Relaxed surfaces of SiAlNO2 (Cc)

Miller indices refer to the conventional cell with roughly a = 9.1 Å, b = 5.7 Å, c = 5.0 Å, beta = 90.3°. A slab's termination, or an adsorbate's site, needn't be the most stable one. Unless it was free, the lattice is the bulk crystal's, which may come from another functional.

A (111) slab (6 Al, 6 N, 12 O and 6 Si atoms), relaxed in r2SCAN with the first 10 atoms held:
30
Lattice="5.3919 0 0 -2.3731 6.7621 0 0 0 23.3547" pbc="T T F"
N 0.658 1.427 10.422
Al 4.545 0.438 10.63
Al 1.133 4.359 11.209
O 3.24 1.322 11.278
O -0.436 4.939 11.531
O 2.397 5.644 11.546
Si 1.723 1.483 11.753
O 1.585 3.064 12.404
Si -1.564 5.549 12.486
N 1.189 0.388 12.933
N 0.769 5.385 7.12
Al 3.075 0.32 7.742
Al -0.385 4.16 7.86
O 3.468 4.836 7.927
O 2.048 1.602 7.97
O -0.401 2.406 7.964
Si 1.961 5.042 8.312
Si 0.912 2.214 8.96
O 1.829 6.584 9.016
N 1.207 3.908 9.351
N 3.487 4.654 13.86
Al 2.012 3.671 14.127
O 0.616 4.362 14.69
Al 1.04 0.682 14.758
O 2.281 2.027 14.911
O 4.785 1.102 15.155
Si -0.837 4.713 15.292
Si 3.766 2.182 15.634
O -0.779 6.237 15.813
N 3.943 3.582 16.369
